Relaxed structures from a DFT study of the reaction SiHCl3(g) → SiHCl2* + Cl* (dissociative adsorption) at neighbouring atoms of two dimers in one row (bare Si and bare Si) on otherwise H-covered Si(001)-2×1

They can include metastable forms and reference structures, such as a clean host or a free molecule. Learned potentials proposed many of the starting structures, and made any amorphous part.

A slab (Cl3H47Si113), relaxed in r2SCAN+rVV10 with the first 64 atoms held:
163
Lattice="15.3748 0 0 0 15.3748 0 0 0 27.5" pbc="T T F"
H 1.922 0.789 6
H 5.766 0.789 6
H 9.609 0.789 6
H 13.453 0.789 6
H 1.922 3.055 6
H 5.766 3.055 6
H 9.609 3.055 6
H 13.453 3.055 6
H 1.922 4.633 6
H 5.766 4.633 6
H 9.609 4.633 6
H 13.453 4.633 6
H 1.922 6.899 6
H 5.766 6.899 6
H 9.609 6.899 6
H 13.453 6.899 6
H 1.922 8.476 6
H 5.766 8.476 6
H 9.609 8.476 6
H 13.453 8.476 6
H 1.922 10.742 6
H 5.766 10.742 6
H 9.609 10.742 6
H 13.453 10.742 6
H 1.922 12.32 6
H 5.766 12.32 6
H 9.609 12.32 6
H 13.453 12.32 6
H 1.922 14.586 6
H 5.766 14.586 6
H 9.609 14.586 6
H 13.453 14.586 6
Si 1.922 1.922 6.968
Si 5.766 1.922 6.968
Si 9.609 1.922 6.968
Si 13.453 1.922 6.968
Si 1.922 5.766 6.968
Si 5.766 5.766 6.968
Si 9.609 5.766 6.968
Si 13.453 5.766 6.968
Si 1.922 9.609 6.968
Si 5.766 9.609 6.968
Si 9.609 9.609 6.968
Si 13.453 9.609 6.968
Si 1.922 13.453 6.968
Si 5.766 13.453 6.968
Si 9.609 13.453 6.968
Si 13.453 13.453 6.968
Si 0 1.922 8.327
Si 3.844 1.922 8.327
Si 7.687 1.922 8.327
Si 11.531 1.922 8.327
Si 0 5.766 8.327
Si 3.844 5.766 8.327
Si 7.687 5.766 8.327
Si 11.531 5.766 8.327
Si 0 9.609 8.327
Si 3.844 9.609 8.327
Si 7.687 9.609 8.327
Si 11.531 9.609 8.327
Si 0 13.453 8.327
Si 3.844 13.453 8.327
Si 7.687 13.453 8.327
Si 11.531 13.453 8.327
Si 3.876 0 9.683
Si 7.655 0 9.684
Si 11.567 0.001 9.68
Si 15.344 0.001 9.683
Si 3.876 3.843 9.684
Si 7.655 3.844 9.684
Si 11.566 3.843 9.682
Si 15.342 3.843 9.684
Si 3.875 7.687 9.683
Si 7.655 7.688 9.686
Si 11.56 7.688 9.685
Si 15.341 7.687 9.683
Si 3.875 11.531 9.684
Si 7.656 11.53 9.687
Si 11.561 11.53 9.686
Si 15.341 11.531 9.684
Si 1.923 0 10.958
Si 9.613 0.005 10.952
Si 1.922 3.843 10.959
Si 9.612 3.844 10.955
Si 1.921 7.686 10.957
Si 9.607 7.689 10.966
Si 1.921 11.532 10.959
Si 9.608 11.528 10.968
Si 5.764 0.002 11.125
Si 13.454 0.003 11.121
Si 5.765 3.843 11.124
Si 13.454 3.844 11.125
Si 5.763 7.687 11.126
Si 13.451 7.684 11.123
Si 5.764 11.532 11.125
Si 13.452 11.531 11.125
Si 1.922 1.921 12.275
Si 9.611 1.923 12.271
Si 1.921 5.766 12.275
Si 9.611 5.765 12.274
Si 1.919 9.608 12.273
Si 9.615 9.608 12.297
Si 1.922 13.454 12.276
Si 9.614 13.458 12.269
Si 5.765 1.922 12.528
Si 13.453 1.922 12.527
Si 5.76 5.764 12.525
Si 13.452 5.764 12.528
Si 5.752 9.61 12.525
Si 13.454 9.606 12.523
Si 5.758 13.454 12.524
Si 13.454 13.458 12.52
Si 0.109 1.922 13.768
Si 3.734 1.921 13.769
Si 7.798 1.921 13.765
Si 11.421 1.923 13.766
Si 0.108 5.765 13.768
Si 3.732 5.766 13.769
Si 7.789 5.758 13.76
Si 11.422 5.765 13.768
Si 0.105 9.605 13.764
Si 3.726 9.609 13.772
Si 7.77 9.602 13.776
Si 11.437 9.604 13.778
Si 0.105 13.458 13.763
Si 3.732 13.453 13.775
Si 7.79 13.467 13.752
Si 11.427 13.46 13.762
Si 8.412 7.68 14.944
Si 8.441 11.538 14.897
Si 0.716 0 14.988
Si 3.125 0.001 14.992
Si 8.405 0.002 14.987
Si 10.813 0.001 14.987
Si 0.717 3.843 14.988
Si 3.125 3.843 14.989
Si 8.403 3.842 14.986
Si 10.811 3.844 14.987
Si 0.716 7.687 14.989
Si 3.125 7.686 14.992
Si 10.812 7.685 14.99
Si 0.699 11.531 14.978
Si 3.102 11.531 14.982
Si 10.831 11.535 14.978
H 5.903 10.051 16.291
H 0.178 -0.002 16.381
H 3.66 0.001 16.386
H 7.866 0.001 16.38
H 11.349 0.001 16.38
H 0.181 3.843 16.381
H 3.66 3.844 16.382
H 7.866 3.842 16.378
H 11.345 3.842 16.381
H 0.178 7.688 16.382
H 3.663 7.689 16.385
H 11.337 7.677 16.387
H 0.168 11.53 16.374
H 3.6 11.528 16.389
H 11.337 11.546 16.382
Si 6.201 10.536 17.644
Cl 6.192 12.572 17.688
Cl 8.021 9.846 18.235
Cl 4.785 9.841 18.925

A slab (Cl3H47Si113), relaxed in r2SCAN+rVV10 with the first 64 atoms held:
163
Lattice="15.3748 0 0 0 15.3748 0 0 0 27.5" pbc="T T F"
H 1.922 0.789 6
H 5.766 0.789 6
H 9.609 0.789 6
H 13.453 0.789 6
H 1.922 3.055 6
H 5.766 3.055 6
H 9.609 3.055 6
H 13.453 3.055 6
H 1.922 4.633 6
H 5.766 4.633 6
H 9.609 4.633 6
H 13.453 4.633 6
H 1.922 6.899 6
H 5.766 6.899 6
H 9.609 6.899 6
H 13.453 6.899 6
H 1.922 8.476 6
H 5.766 8.476 6
H 9.609 8.476 6
H 13.453 8.476 6
H 1.922 10.742 6
H 5.766 10.742 6
H 9.609 10.742 6
H 13.453 10.742 6
H 1.922 12.32 6
H 5.766 12.32 6
H 9.609 12.32 6
H 13.453 12.32 6
H 1.922 14.586 6
H 5.766 14.586 6
H 9.609 14.586 6
H 13.453 14.586 6
Si 1.922 1.922 6.968
Si 5.766 1.922 6.968
Si 9.609 1.922 6.968
Si 13.453 1.922 6.968
Si 1.922 5.766 6.968
Si 5.766 5.766 6.968
Si 9.609 5.766 6.968
Si 13.453 5.766 6.968
Si 1.922 9.609 6.968
Si 5.766 9.609 6.968
Si 9.609 9.609 6.968
Si 13.453 9.609 6.968
Si 1.922 13.453 6.968
Si 5.766 13.453 6.968
Si 9.609 13.453 6.968
Si 13.453 13.453 6.968
Si 0 1.922 8.327
Si 3.844 1.922 8.327
Si 7.687 1.922 8.327
Si 11.531 1.922 8.327
Si 0 5.766 8.327
Si 3.844 5.766 8.327
Si 7.687 5.766 8.327
Si 11.531 5.766 8.327
Si 0 9.609 8.327
Si 3.844 9.609 8.327
Si 7.687 9.609 8.327
Si 11.531 9.609 8.327
Si 0 13.453 8.327
Si 3.844 13.453 8.327
Si 7.687 13.453 8.327
Si 11.531 13.453 8.327
Si 3.876 0 9.683
Si 7.655 0 9.684
Si 11.567 0 9.681
Si 15.344 0 9.683
Si 3.876 3.843 9.683
Si 7.654 3.844 9.684
Si 11.566 3.843 9.68
Si 15.344 3.843 9.683
Si 3.876 7.687 9.685
Si 7.655 7.688 9.687
Si 11.56 7.688 9.686
Si 15.343 7.687 9.684
Si 3.875 11.531 9.684
Si 7.654 11.53 9.687
Si 11.56 11.531 9.685
Si 15.342 11.532 9.683
Si 1.922 0.001 10.958
Si 9.612 0.001 10.953
Si 1.923 3.845 10.959
Si 9.612 3.84 10.952
Si 1.922 7.688 10.961
Si 9.606 7.689 10.967
Si 1.921 11.532 10.958
Si 9.606 11.528 10.966
Si 5.765 0.002 11.125
Si 13.455 0.001 11.122
Si 5.764 3.844 11.127
Si 13.455 3.84 11.119
Si 5.764 7.686 11.128
Si 13.453 7.687 11.123
Si 5.763 11.53 11.127
Si 13.452 11.534 11.121
Si 1.923 1.923 12.274
Si 9.613 1.921 12.269
Si 1.924 5.765 12.277
Si 9.612 5.761 12.272
Si 1.921 9.611 12.275
Si 9.612 9.609 12.297
Si 1.921 13.454 12.273
Si 9.613 13.454 12.272
Si 5.765 1.922 12.528
Si 13.455 1.921 12.524
Si 5.757 5.765 12.531
Si 13.455 5.76 12.518
Si 5.75 9.608 12.531
Si 13.455 9.613 12.519
Si 5.759 13.454 12.525
Si 13.455 13.455 12.523
Si 0.109 1.922 13.766
Si 3.734 1.923 13.769
Si 7.8 1.92 13.761
Si 11.424 1.92 13.763
Si 7.79 5.749 13.76
Si 0.104 5.761 13.761
Si 3.73 5.769 13.781
Si 11.429 5.758 13.759
Si 0.103 9.614 13.761
Si 3.725 9.609 13.78
Si 7.77 9.612 13.781
Si 11.439 9.612 13.773
Si 0.108 13.455 13.766
Si 3.731 13.454 13.769
Si 7.79 13.463 13.759
Si 11.427 13.457 13.764
Si 8.439 7.679 14.91
Si 8.426 11.539 14.932
Si 0.716 0.001 14.987
Si 3.125 0.002 14.988
Si 8.407 0.003 14.985
Si 10.815 0.001 14.985
Si 0.714 3.844 14.987
Si 3.123 3.843 14.993
Si 8.413 3.835 14.986
Si 10.819 3.841 14.982
Si 0.695 7.688 14.976
Si 3.097 7.689 14.993
Si 10.834 7.682 14.976
Si 0.711 11.533 14.986
Si 3.119 11.535 14.992
Si 10.824 11.535 14.984
H 0.18 0.001 16.38
H 3.66 0.001 16.382
H 7.869 0.003 16.377
H 11.35 0.002 16.379
H 0.176 3.844 16.38
H 3.654 3.836 16.388
H 7.885 3.821 16.381
H 11.355 3.842 16.376
H 0.158 7.687 16.369
H 3.583 7.696 16.399
H 11.347 7.673 16.378
H 0.173 11.532 16.379
H 3.648 11.544 16.388
H 11.351 11.544 16.38
Cl 6.013 9.467 17.309
Cl 5.974 6.133 17.409
H 8.19 7.798 18.201
Si 6.726 7.818 18.266
Cl 6.134 7.881 20.208
